Relaxed structures: Ge0.875Sn0.125/Si0.0625Ge0.84375Sn0.09375 on Ge(001)

Each layer is strained to the substrate's lattice, and an alloy is one quasirandom cell.

Bulk Si0.0625Ge0.84375Sn0.09375, strained in its (001) plane (27 Ge, 2 Si and 3 Sn atoms), relaxed in r2SCAN+rVV10:
32
Lattice="7.9903 0 0 0 7.9903 0 0 0 11.5603" pbc="T T T"
Ge 0.005 4.08 0.794
Ge 3.99 4.076 0.802
Ge 0 7.91 0.798
Ge 3.994 7.91 0.804
Ge 1.993 4.021 2.224
Ge 5.998 4.021 2.223
Ge 2.01 7.962 2.198
Ge 5.98 7.962 2.197
Ge 1.986 1.978 3.616
Ge 6.005 1.973 3.621
Ge 2.013 6.008 3.636
Ge 5.977 6.012 3.641
Si 0.004 1.901 4.986
Ge 0.004 6.083 4.987
Ge 3.991 1.99 5.069
Ge 3.991 5.997 5.065
Ge 0.03 0.007 6.471
Ge 3.994 4.013 6.486
Sn 7.989 3.984 6.453
Ge 3.968 7.969 6.502
Si 1.996 7.962 7.89
Ge 5.997 7.961 7.89
Ge 2.076 4.029 7.97
Ge 5.912 4.033 7.971
Ge 2.015 1.952 9.223
Ge 5.976 1.984 9.25
Ge 2.009 6.037 9.394
Ge 5.981 6.013 9.421
Sn 0.007 1.997 10.823
Ge 0.005 6 10.846
Sn 3.988 1.981 10.85
Ge 3.989 6.013 10.866

A superlattice of the two layers (85 Ge, 3 Si and 8 Sn atoms), relaxed in r2SCAN:
96
Lattice="7.9903 0 0 0 7.9903 0 0 0 34.9079" pbc="T T T"
Ge 7.984 0.012 0.703
Ge 4.014 3.981 0.745
Ge 7.972 3.98 0.692
Ge 4.005 0.012 0.759
Ge 1.978 4.007 2.103
Ge 6.014 3.991 2.178
Ge 1.978 7.976 2.151
Ge 6.016 7.985 2.178
Ge 1.913 2.023 3.494
Ge 6.082 1.993 3.592
Ge 2.001 5.962 3.585
Ge 5.993 5.988 3.633
Ge 0.051 2.017 5.045
Ge 0.025 5.97 5.032
Sn 3.95 2.012 5.055
Ge 3.973 5.962 5.076
Ge 0.104 7.977 6.422
Ge 0.026 4.007 6.513
Ge 3.872 7.905 6.537
Ge 3.979 4.061 6.629
Sn 6.018 0.047 7.944
Ge 1.967 4.029 8.042
Ge 6.032 3.972 7.964
Ge 1.952 7.948 8.029
Ge 1.918 1.992 9.418
Ge 6.086 2.093 9.492
Ge 1.974 5.991 9.544
Sn 5.991 5.923 9.638
Ge 0.028 2.019 10.983
Sn 3.981 2.013 10.995
Ge 0.105 5.984 11.088
Ge 3.871 5.977 11.111
Ge 0.023 0.007 12.451
Ge 0.048 3.996 12.475
Ge 3.947 4.054 12.594
Ge 3.971 7.929 12.562
Ge 6.031 4.031 13.905
Ge 6.027 7.953 13.913
Ge 1.956 4.003 13.999
Ge 1.961 7.983 13.964
Ge 6.081 2.002 15.278
Ge 1.907 1.992 15.36
Ge 1.97 5.996 15.435
Ge 6.02 5.986 15.407
Sn 4.017 2.01 16.825
Ge 7.967 1.994 16.832
Ge 4.003 5.98 16.843
Ge 7.982 5.993 16.88
Ge 7.979 0.01 18.29
Ge 7.979 3.981 18.292
Ge 4.005 7.912 18.32
Ge 4.006 4.071 18.378
Ge 2.004 7.985 19.71
Ge 5.986 7.981 19.73
Ge 1.976 3.994 19.752
Ge 6.016 3.999 19.781
Ge 1.991 6.01 21.145
Ge 1.991 1.973 21.174
Ge 6.001 1.966 21.194
Ge 6.002 6.017 21.172
Ge 0.01 6.085 22.547
Si 0.008 1.896 22.551
Ge 3.989 1.989 22.639
Ge 3.988 5.997 22.583
Ge 0.034 0.006 24.042
Sn 0.002 3.983 24.024
Ge 3.993 4.024 24.043
Ge 3.966 7.958 24.056
Ge 2.083 4.032 25.547
Ge 5.907 4.037 25.546
Si 2.002 7.958 25.461
Ge 5.994 7.957 25.459
Ge 2.024 1.948 26.801
Ge 5.969 1.981 26.83
Ge 2.015 6.043 26.979
Ge 5.977 6.018 27.008
Sn 0.01 1.996 28.405
Ge 0.009 6.004 28.431
Sn 3.987 1.967 28.451
Ge 3.988 6.027 28.471
Ge 0.013 4.084 29.942
Ge 3.987 4.076 29.95
Ge 0.005 7.91 29.955
Ge 3.992 7.911 30.01
Ge 1.997 4.027 31.386
Ge 5.997 4.025 31.363
Ge 1.985 7.959 31.405
Ge 6.007 7.961 31.388
Ge 1.967 2.001 32.804
Ge 6.027 2 32.786
Ge 2.004 5.988 32.845
Ge 5.989 5.989 32.818
Ge 4.005 1.995 34.206
Si 7.984 1.998 34.212
Ge 7.979 5.99 34.218
Ge 4.009 5.994 34.256
